Relaxed point defects in InP (F-43m)

Each is one defect in a periodic cell, named by the atoms that it adds and removes. Nearby atoms may have rearranged, and its site needn't be the most stable one. Unless it was free, the lattice is the bulk crystal's, which may come from another functional.

Ti in place of one In atom (In26P27Ti, charge +1), relaxed in r2SCAN:
54
Lattice="-8.8602 0 8.8602 0 8.8602 8.8602 -8.8602 8.8602 0" pbc="T T T"
In -2.949 2.956 0.033
In -5.896 5.907 0.02
In -0.029 2.959 2.949
In -5.91 8.856 2.95
In -2.958 0.035 2.958
In -5.906 2.969 2.956
In -8.843 5.904 2.964
In -2.96 5.916 2.961
P -4.427 4.43 4.431
P -7.386 7.389 4.436
P -10.332 10.333 4.441
In -5.901 0.035 5.899
In -8.833 2.954 5.913
In -2.952 2.967 5.905
In -11.809 5.916 5.912
In -5.901 5.914 5.897
In -0.02 5.909 5.897
In -8.859 8.863 5.919
In -2.951 8.855 5.913
In -5.915 11.816 5.914
P -7.385 4.445 7.384
P -10.335 7.383 7.385
P -4.438 7.388 7.386
P -13.276 10.332 7.385
P -7.383 10.336 7.386
P -10.329 13.284 7.389
In -5.911 2.957 8.824
In -2.964 5.905 8.836
In -8.86 5.923 8.861
In -11.8 8.863 8.861
In -5.919 8.863 8.86
In -8.86 11.805 8.861
Ti -8.853 17.668 8.868
P -16.339 10.264 10.236
P -10.335 4.445 10.337
P -13.282 7.39 10.335
P -7.384 7.384 10.337
P -10.335 10.335 10.337
P -4.442 10.333 10.337
P -13.298 13.282 10.337
P -7.388 13.284 10.332
P -10.289 16.303 10.282
In -5.912 5.916 11.807
In -8.861 8.863 11.802
In -11.808 11.815 11.805
P -10.335 7.391 13.286
P -13.289 10.35 13.292
P -7.386 10.333 13.28
P -16.24 13.283 13.285
P -10.341 13.28 13.3
P -13.289 16.242 13.29
P -13.281 13.281 16.243
P -16.293 16.305 16.296
P -10.232 10.251 16.356

Ti in place of one In atom (In26P27Ti, charge -1, atomic moments summing to 1.5 μB), loosely relaxed in r2SCAN:
54
Lattice="-8.8602 0 8.8602 0 8.8602 8.8602 -8.8602 8.8602 0" pbc="T T T"
In -5.907 2.957 2.956
P -4.428 4.434 4.431
P -7.381 7.386 4.424
P -10.338 10.338 4.424
In -2.953 2.956 5.905
In -5.91 5.918 5.906
In -8.862 8.866 5.898
P -7.378 4.429 7.381
P -10.335 7.382 7.386
P -4.426 7.383 7.381
P -13.293 10.339 7.381
P -7.382 10.335 7.385
P -10.34 13.29 7.381
In -8.86 5.901 8.86
In -11.821 8.866 8.859
In -5.897 8.866 8.862
In -14.787 11.797 8.879
In -8.861 11.825 8.86
In -11.797 14.787 8.88
Ti -8.856 17.68 8.864
P -10.34 4.428 10.342
P -13.292 7.384 10.34
P -7.383 7.383 10.337
P -16.299 10.289 10.282
P -10.336 10.335 10.339
P -4.425 10.34 10.342
P -13.293 13.288 10.33
P -7.379 13.29 10.34
P -10.291 16.281 10.293
In -11.81 5.918 11.813
In -14.784 8.892 11.794
In -8.859 8.866 11.823
In -17.7 11.799 11.793
In -11.817 11.825 11.814
In -14.764 14.768 11.816
In -8.882 14.784 11.798
In -11.793 17.699 11.793
P -10.338 7.385 13.299
P -13.29 10.341 13.291
P -7.38 10.337 13.298
P -16.247 13.288 13.289
P -10.334 13.287 13.295
P -13.29 16.251 13.29
In -11.796 8.893 14.788
In -14.765 11.824 14.765
In -8.879 11.799 14.788
In -17.7 14.786 14.784
In -11.819 14.769 14.763
In -14.786 17.699 14.789
P -13.286 13.287 16.25
P -10.279 10.289 16.3
P -16.287 16.281 16.289
In -11.793 11.797 17.701
In -14.782 14.786 17.7

Ti in place of one In atom (In26P27Ti, charge -3, atomic moments summing to 1.4 μB), loosely relaxed in r2SCAN:
54
Lattice="-8.8602 0 8.8602 0 8.8602 8.8602 -8.8602 8.8602 0" pbc="T T T"
P -4.426 4.411 4.434
P -7.385 7.372 4.407
P -10.342 10.319 4.363
In -5.9 5.923 5.904
In -8.867 8.883 5.867
In -11.84 11.726 5.883
In -8.842 14.767 5.987
P -7.384 4.446 7.379
P -10.35 7.405 7.37
P -4.397 7.367 7.392
P -13.365 10.313 7.373
P -7.367 10.321 7.378
P -10.365 13.212 7.357
Ti -8.876 0.162 8.844
In -11.856 8.882 8.85
In -5.979 14.767 8.847
In -8.866 5.935 8.854
In -5.861 8.877 8.873
In -14.757 11.833 8.894
In -8.855 11.807 8.867
In -11.732 14.768 8.884
P -10.029 16.253 10.047
P -10.339 4.446 10.338
P -13.317 7.375 10.334
P -7.376 7.4 10.345
P -16.275 10.343 10.308
P -10.347 10.32 10.352
P -4.348 10.302 10.354
P -7.341 13.208 10.376
P -13.282 13.332 10.353
In -8.869 14.764 11.745
In -11.626 17.487 11.656
In -11.82 5.924 11.816
In -14.798 8.895 11.787
In -5.869 11.717 11.845
In -17.684 11.836 11.827
In -11.822 11.831 11.825
In -8.85 8.877 11.857
In -14.715 14.83 11.868
P -10.331 7.366 13.319
P -13.288 10.331 13.291
P -16.225 13.332 13.304
P -10.362 13.341 13.277
P -13.3 16.396 13.282
P -7.371 10.31 13.362
In -8.894 11.843 14.738
In -11.877 14.839 14.705
In -11.788 8.887 14.79
In -14.755 11.83 14.76
In -14.937 17.492 14.938
P -10.328 10.37 16.248
P -13.301 13.339 16.223
P -16.533 16.257 16.542
In -11.838 11.839 17.689

Ti in place of one In atom (In26P27Ti, charge -2, atomic moments summing to 2 μB), loosely relaxed in r2SCAN:
54
Lattice="-8.8602 0 8.8602 0 8.8602 8.8602 -8.8602 8.8602 0" pbc="T T T"
P -4.429 4.43 4.431
P -7.385 7.377 4.421
P -10.341 10.335 4.419
In -5.911 5.919 5.911
In -8.86 8.865 5.892
In -11.812 11.811 5.908
P -7.379 4.418 7.381
P -10.339 7.381 7.382
P -4.417 7.373 7.39
P -13.302 10.336 7.379
P -7.381 10.335 7.383
P -10.34 13.293 7.38
Ti -8.871 0.057 8.85
In -8.862 5.898 8.858
In -11.828 8.866 8.861
In -5.893 8.865 8.859
In -14.783 11.792 8.897
In -8.859 11.83 8.861
In -11.768 14.798 8.905
P -10.224 16.32 10.238
P -10.339 4.418 10.342
P -13.3 7.377 10.335
P -7.382 7.38 10.338
P -16.289 10.277 10.292
P -10.337 10.335 10.339
P -4.416 10.331 10.344
P -13.289 13.289 10.335
P -7.376 13.29 10.344
In -11.81 5.919 11.809
In -14.786 8.885 11.795
In -8.862 8.865 11.827
In -17.684 11.793 11.798
In -11.824 11.818 11.829
In -5.907 11.809 11.813
In -14.756 14.761 11.824
In -8.894 14.793 11.78
In -11.764 17.666 11.769
P -10.331 7.373 13.303
P -13.287 10.325 13.294
P -7.376 10.331 13.303
P -16.243 13.289 13.292
P -10.339 13.291 13.29
P -13.29 16.261 13.291
In -11.796 8.878 14.783
In -14.752 11.818 14.756
In -8.891 11.8 14.773
In -17.677 14.798 14.81
In -11.825 14.759 14.757
In -14.812 17.668 14.815
P -13.292 13.292 16.245
P -10.306 10.3 16.272
P -16.345 16.322 16.354
In -11.806 11.8 17.688
In -14.805 14.796 17.685

Ti in place of one In atom (In26P27Ti, atomic moments summing to 0.8 μB), relaxed in r2SCAN:
54
Lattice="-8.8602 0 8.8602 0 8.8602 8.8602 -8.8602 8.8602 0" pbc="T T T"
In -2.953 0.016 2.944
In -5.912 2.971 2.954
P -4.431 4.437 4.429
P -7.39 7.392 4.424
P -10.336 10.34 4.431
In -5.912 0.015 5.907
In -8.861 2.949 5.918
In -2.952 2.97 5.901
In -11.814 5.916 5.904
In -5.912 5.921 5.897
In -8.862 8.868 5.906
P -7.388 4.441 7.376
P -10.338 7.388 7.381
P -4.439 7.389 7.378
P -13.287 10.346 7.378
P -7.385 10.338 7.385
P -10.335 13.294 7.385
In -11.799 2.948 8.861
In -5.929 2.95 8.85
In -14.761 5.914 8.857
In -8.864 5.917 8.856
In -2.965 5.914 8.855
In -11.816 8.871 8.854
In -5.909 8.868 8.86
In -8.862 11.819 8.858
Ti -8.855 17.681 8.862
P -10.34 4.443 10.337
P -13.287 7.392 10.336
P -7.387 7.387 10.335
P -16.307 10.281 10.266
P -10.338 10.34 10.333
P -4.438 10.346 10.338
P -13.304 13.285 10.332
P -7.388 13.295 10.332
P -10.321 16.298 10.277
In -8.87 2.953 11.797
In -11.818 5.923 11.816
In -5.912 5.915 11.809
In -14.777 8.879 11.802
In -8.863 8.869 11.809
In -11.816 11.823 11.805
In -8.868 14.788 11.798
P -10.337 7.393 13.29
P -7.387 10.341 13.285
P -13.292 10.351 13.289
P -16.248 13.291 13.289
P -10.338 13.29 13.288
P -13.292 16.249 13.287
In -8.863 5.929 14.775
In -11.809 8.879 14.776
In -14.772 11.823 14.769
P -13.281 13.284 16.242
P -10.275 10.273 16.317
P -16.266 16.295 16.294
